Relaxed structures from a DFT study of interstitial H in SiC (F-43m); 3C polytype

They can include metastable forms, forms that only their symmetry keeps from distorting, and reference structures, such as a clean host or a free molecule. Many lattices were held, and may come from another functional. Learned potentials proposed many of the starting structures, and made any amorphous part.

A supercell with the defect (108 C, 1 H and 108 Si atoms, net moment 1 μB), relaxed in HSE06:
217
Lattice="0 13.0701 0 -13.0701 0 0 0 0 13.0701" pbc="T T T"
Si -0.001 0 0.001
Si -10.888 2.177 0.003
Si -2.175 2.178 0.001
Si -13.065 4.36 0.006
Si -8.714 4.358 0
Si -4.357 4.359 0.001
Si -10.89 6.536 0.002
Si -6.535 6.534 0.001
Si -2.175 6.54 0.006
Si -8.715 8.714 0
Si -4.357 8.717 0.003
Si 0.001 8.715 0.002
Si -10.891 10.89 -0.001
Si -2.177 10.891 0
C -11.982 1.089 1.089
C -7.63 1.087 1.083
C -3.267 1.088 1.087
C -9.806 3.269 1.086
C -5.447 3.268 1.087
C -1.088 3.268 1.089
C -11.978 5.448 1.093
C -7.625 5.446 1.088
C -3.267 5.447 1.089
C -9.802 7.624 1.09
C -5.446 7.623 1.089
C -1.087 7.627 1.093
C -11.981 9.803 1.09
C -7.626 9.801 1.087
C -3.266 9.799 1.086
C -9.804 11.979 1.087
C -5.448 11.975 1.083
C -1.089 11.98 1.088
Si -2.176 0 2.172
Si -8.728 2.173 2.164
Si -4.361 2.174 2.166
Si -0.001 2.178 2.176
Si -10.891 4.358 2.178
Si -6.535 4.359 2.172
Si -2.176 4.359 2.174
Si -8.715 6.534 2.177
Si -4.357 6.534 2.176
Si 0.001 6.536 2.178
Si -10.893 8.712 2.176
Si -6.537 8.71 2.174
Si -2.177 8.714 2.178
Si -8.719 10.886 2.173
Si -4.362 10.877 2.164
Si -0.001 10.89 2.177
Si -10.895 13.068 2.174
Si -6.544 13.061 2.161
C -5.456 1.079 3.247
C -7.645 3.27 3.247
C -3.265 11.961 3.247
C -9.809 1.087 3.262
C -1.092 1.09 3.268
C -11.982 3.267 3.268
C -3.271 3.264 3.263
C -9.803 5.446 3.267
C -5.445 5.443 3.268
C -1.09 5.445 3.267
C -11.981 7.624 3.268
C -7.624 7.621 3.267
C -3.268 7.623 3.268
C -9.805 9.8 3.265
C -5.448 9.796 3.262
C -1.088 9.802 3.267
C -11.984 11.981 3.267
C -7.629 11.976 3.262
Si -6.583 2.16 4.308
Si -2.178 2.184 4.348
Si -4.351 4.357 4.348
Si -6.544 10.875 4.347
Si -4.375 13.022 4.308
Si -8.731 13.061 4.347
Si -0.003 0.002 4.358
Si -10.893 2.176 4.356
Si -8.72 4.359 4.356
Si 0 4.359 4.355
Si -10.89 6.534 4.356
Si -6.533 6.532 4.358
Si -2.176 6.535 4.355
Si -8.718 8.71 4.354
Si -4.359 8.712 4.356
Si -0.001 8.715 4.356
Si -10.895 10.887 4.354
Si -2.176 10.885 4.356
C -3.266 1.046 5.401
C -11.983 1.09 5.447
C -7.644 1.08 5.435
C -9.805 3.268 5.444
C -5.489 3.269 5.401
C -11.98 5.447 5.446
C -7.623 5.442 5.446
C -9.803 7.623 5.445
C -5.445 7.622 5.447
C -1.088 7.625 5.446
C -11.982 9.802 5.445
C -7.63 9.796 5.443
C -3.267 9.8 5.444
C -9.809 11.975 5.443
C -5.455 11.961 5.435
C -1.093 11.982 5.446
C -1.095 3.269 5.45
C -3.266 5.44 5.45
Si -4.681 1.855 6.208
Si -10.893 0 6.533
Si -8.724 2.175 6.531
Si -0.001 2.179 6.536
Si -10.89 4.359 6.534
Si -6.541 4.358 6.54
Si -2.121 4.414 6.536
Si -8.714 6.534 6.534
Si -4.356 6.534 6.536
Si -13.054 6.551 6.537
Si -10.888 8.717 6.534
Si -6.535 8.712 6.533
Si -2.176 8.715 6.534
Si -8.727 10.878 6.53
Si -4.36 10.881 6.531
Si -0.001 10.891 6.534
Si -6.583 13.022 6.516
Si -2.177 13.064 6.54
H -3.736 2.79 7.199
C -5.489 1.046 7.624
C -9.804 1.088 7.624
C -1.095 1.096 7.627
C -11.981 3.27 7.626
C -7.626 3.265 7.62
C -9.802 5.446 7.625
C -5.439 5.44 7.627
C -1.057 5.478 7.638
C -11.971 7.634 7.627
C -7.624 7.623 7.624
C -3.265 7.624 7.626
C -9.806 9.799 7.625
C -5.446 9.801 7.624
C -1.089 9.803 7.625
C -11.982 11.981 7.624
C -7.644 11.961 7.627
C -3.27 11.979 7.62
C -3.1 3.434 7.794
Si -8.72 0 8.715
Si 0.001 -0.001 8.715
Si -10.89 2.179 8.716
Si -6.542 2.184 8.714
Si -13.054 4.368 8.725
Si -8.716 4.359 8.715
Si -10.885 6.539 8.716
Si -6.535 6.535 8.715
Si -2.167 6.551 8.725
Si -13.066 8.72 8.716
Si -8.714 8.715 8.714
Si -4.356 8.715 8.716
Si -10.89 10.891 8.714
Si -6.535 10.885 8.715
Si -2.176 10.889 8.715
Si -4.351 13.063 8.714
Si -2.116 2.183 8.775
Si -4.353 4.418 8.775
C -11.98 1.09 9.803
C -7.623 1.09 9.799
C -3.265 1.095 9.796
C -9.802 3.269 9.803
C -5.44 3.27 9.796
C -1.053 3.282 9.838
C -7.624 5.445 9.801
C -11.97 5.453 9.81
C -3.253 5.481 9.838
C -9.799 7.627 9.804
C -5.445 7.625 9.803
C -1.082 7.635 9.81
C -11.978 9.806 9.804
C -7.624 9.802 9.803
C -3.266 9.803 9.803
C -9.803 11.981 9.803
C -5.445 11.982 9.799
C -1.09 11.981 9.801
Si -10.89 0 10.89
Si -6.533 0.002 10.889
Si -2.175 -0.001 10.891
Si -13.052 2.181 10.909
Si -8.715 2.178 10.89
Si -4.355 2.18 10.89
Si -10.885 4.36 10.896
Si -6.536 4.36 10.891
Si -2.166 4.369 10.909
Si -13.065 6.54 10.896
Si -8.713 6.536 10.892
Si -4.354 6.552 10.908
Si -10.889 8.716 10.892
Si -6.535 8.715 10.89
Si -2.175 8.72 10.896
Si -8.715 10.89 10.89
Si -4.357 10.89 10.89
Si 0.001 10.892 10.892
C -9.803 1.089 11.979
C -5.444 1.091 11.978
C -1.088 1.09 11.981
C -11.97 3.271 11.991
C -7.624 3.267 11.979
C -3.265 3.27 11.981
C -9.799 5.448 11.983
C -5.445 5.447 11.981
C -1.081 5.454 11.991
C -11.977 7.628 11.983
C -7.623 7.625 11.98
C -3.264 7.635 11.991
C -9.801 9.804 11.98
C -5.446 9.803 11.979
C -1.087 9.806 11.983
C -11.98 11.982 11.98
C -7.624 11.981 11.977
C -3.268 11.981 11.979
Si -4.359 0 13.069
Si -6.535 2.176 13.069
Si -6.537 10.888 13.066
Si -8.717 13.068 13.066
